Relaxed crystal structures

Ti3W2O12 (Pbcn), relaxed in r2SCANh:
{"group": "Pbcn", "cell": {"a": 12.939, "b": 9.219, "c": 9.297}, "sites": [["Ti", "4c", 0, 0.025, 0.25], ["Ti", "8d", 0.1407, 0.392, 0.6146], ["W", "8d", 0.1211, 0.2479, 0.9681], ["O", "8d", 0.0222, 0.314, 0.566], ["O", "8d", 0.068, 0.1383, 0.1227], ["O", "8d", 0.0911, 0.0893, 0.8421], ["O", "8d", 0.1369, 0.4135, 0.0837], ["O", "8d", 0.1618, 0.3555, 0.8032], ["O", "8d", 0.246, 0.3142, 0.5052]]}

SrTi2Nb2O6 (P4/mmm), relaxed in r2SCANh:
{"group": "P4/mmm", "cell": {"a": 4.063, "c": 8.07}, "sites": [["Sr", "1a", 0, 0, 0], ["Ti", "2h", 0.5, 0.5, 0.2361], ["Nb", "2e", 0, 0.5, 0.5], ["O", "1b", 0, 0, 0.5], ["O", "1c", 0.5, 0.5, 0], ["O", "4i", 0, 0.5, 0.2377]]}

BaTi2Nb2O6 (P4/mmm), relaxed in r2SCANh:
{"group": "P4/mmm", "cell": {"a": 4.087, "c": 8.196}, "sites": [["Ba", "1a", 0, 0, 0], ["Ti", "2h", 0.5, 0.5, 0.2385], ["Nb", "2e", 0, 0.5, 0.5], ["O", "1b", 0, 0, 0.5], ["O", "1c", 0.5, 0.5, 0], ["O", "4i", 0, 0.5, 0.2437]]}

BaTi2Nb2O6 (P4/mmm), relaxed in HSE06:
{"group": "P4/mmm", "cell": {"a": 4.078, "c": 8.188}, "sites": [["Ba", "1a", 0, 0, 0], ["Ti", "2h", 0.5, 0.5, 0.2386], ["Nb", "2e", 0, 0.5, 0.5], ["O", "1b", 0, 0, 0.5], ["O", "1c", 0.5, 0.5, 0], ["O", "4i", 0, 0.5, 0.2437]]}

La4Ti5Te3O24 (P1), relaxed in r2SCANh:
{"group": "P1", "cell": {"a": 7.165, "b": 7.328, "c": 10.573, "alpha": 112.32, "beta": 109.27, "gamma": 91.15}, "sites": [["La", "1a", 0, 0, 0], ["La", "1a", 0.0365, 0.4087, 0.4526], ["La", "1a", 0.5104, 0.993, 0.5025], ["La", "1a", 0.5633, 0.4098, -0.0376], ["Ti", "1a", 0.107, 0.585, 0.1434], ["Ti", "1a", 0.111, 0.0056, 0.6498], ["Ti", "1a", 0.6044, 0.5201, 0.623], ["Ti", "1a", 0.6221, 0.0178, 0.1672], ["Ti", "1a", 0.9435, 0.8653, 0.3353], ["Te", "1a", 0.4418, 0.8453, 0.8253], ["Te", "1a", 0.4232, 0.3785, 0.2908], ["Te", "1a", 0.9615, 0.371, 0.8044], ["O", "1a", 0.099, 0.113, 0.5139], ["O", "1a", 0.0756, 0.6827, 1.0082], ["O", "1a", 0.1827, 0.9027, 0.82], ["O", "1a", 0.1435, 0.3873, 0.2497], ["O", "1a", 0.1978, 0.8215, 0.3103], ["O", "1a", 0.2218, 0.2811, 0.8219], ["O", "1a", 0.3526, 0.1013, 0.153], ["O", "1a", 0.3343, 0.59, 0.6714], ["O", "1a", 0.3977, -0.0232, 0.6925], ["O", "1a", 0.3793, 0.4919, 0.1503], ["O", "1a", 0.4249, 0.2879, 0.4425], ["O", "1a", 0.5049, 0.7631, -0.0135], ["O", "1a", 0.5135, 0.6289, 0.4567], ["O", "1a", 0.6021, 0.0899, -0.0151], ["O", "1a", 0.6676, 0.9281, 0.314], ["O", "1a", 0.6294, 0.3613, 0.7318], ["O", "1a", 0.6801, 0.3164, 0.286], ["O", "1a", 0.6884, 0.7819, 0.7926], ["O", "1a", 0.8683, 0.081, 0.678], ["O", "1a", 0.856, 0.6167, 0.1743], ["O", "1a", 0.8977, 0.0307, 0.2112], ["O", "1a", 0.8301, 0.4833, 0.5957], ["O", "1a", 0.9384, 0.3195, 0.9641], ["O", "1a", 0.9892, 0.7668, 0.4851]]}

Nd2TiO5 (Pnma), relaxed in r2SCANh:
{"group": "Pnma", "cell": {"a": 10.74, "b": 3.835, "c": 11.46}, "sites": [["Nd", "4c", 0.1054, 0.25, 0.2195], ["Nd", "4c", 0.1379, 0.25, 0.5561], ["Ti", "4c", 0.183, 0.25, 0.8755], ["O", "4c", 0.0229, 0.25, 0.8407], ["O", "4c", 0.2231, 0.25, 0.0352], ["O", "4c", 0.2646, 0.25, 0.3783], ["O", "4c", 0.267, 0.25, 0.73], ["O", "4c", 0.4913, 0.25, 0.1039]]}
